Relaxed surfaces of ZrY2N3 (P-3m1)

Miller indices refer to the conventional cell with roughly a = 3.4 Å, c = 8.2 Å. A slab's termination, or an adsorbate's site, needn't be the most stable one. Unless it was free, the lattice is the bulk crystal's, which may come from another functional.

A (10-12) slab (15 N, 10 Y and 5 Zr atoms), relaxed in r2SCAN:
30
Lattice="3.3661 0 0 0 10.1608 0 0 0 24.997" pbc="T T F"
Y 1.683 1.716 7.72
N 0 3.43 7.721
Y 1.683 5.14 7.761
N 0 10.015 7.759
N 0 6.914 7.859
Zr 1.683 8.475 7.942
N 1.683 1.74 10.036
N 1.683 8.42 10.032
Y 0 0.062 10.143
Y 0 3.463 10.126
N 1.683 5.218 10.111
Zr 0 6.769 10.173
N 0 6.744 12.444
N 0 0.062 12.498
Y 1.683 1.794 12.512
Zr 1.683 5.143 12.498
Y 1.683 8.492 12.485
N 0 3.542 12.553
Zr 0 3.516 14.824
Y 0 0.063 14.854
N 1.683 5.068 14.886
Y 0 6.822 14.871
N 1.683 1.866 14.965
N 1.683 8.545 14.961
Zr 1.683 1.811 17.055
N 0 3.372 17.138
N 0 0.27 17.238
Y 1.683 5.145 17.236
N 0 6.856 17.276
Y 1.683 8.569 17.277

A (10-13) slab (18 N, 12 Y and 6 Zr atoms), relaxed in r2SCAN with the first 14 atoms held:
36
Lattice="3.3661 0 0 1.683 12.072 0 0 0 26.9459" pbc="T T F"
Y 1.683 10.281 11.258
N 3.366 12.013 11.669
Zr 3.366 1.513 11.911
N 1.683 3.085 12.153
Y 3.366 4.817 12.564
N 1.683 6.493 12.916
Y 3.366 8.169 13.267
N 1.683 9.901 13.679
Zr 3.366 11.473 13.921
N 3.366 0.973 14.163
Y 1.683 2.705 14.574
N 3.366 4.381 14.925
Y 1.683 6.057 15.277
N 3.366 7.789 15.688
N 1.683 4.409 7.915
Zr 3.366 5.65 8.079
N 1.683 7.347 8.275
Y 3.366 9.038 8.541
N 1.683 10.751 8.934
Y 1.683 0.302 9.258
N 3.366 1.993 9.732
Zr 1.683 3.546 9.799
N 3.366 5.184 10.158
Y 1.683 6.959 10.599
N 3.366 8.619 10.852
Zr 1.683 9.415 15.874
N 3.366 10.935 16.221
Y 3.366 0.601 16.57
N 1.683 2.264 17.104
Y 3.366 4.048 17.36
N 1.683 5.788 17.598
Zr 3.366 7.322 17.745
N 1.683 8.819 18.126
Y 3.366 10.449 18.519
N 3.366 0.079 18.935
Y 1.683 1.565 19.297
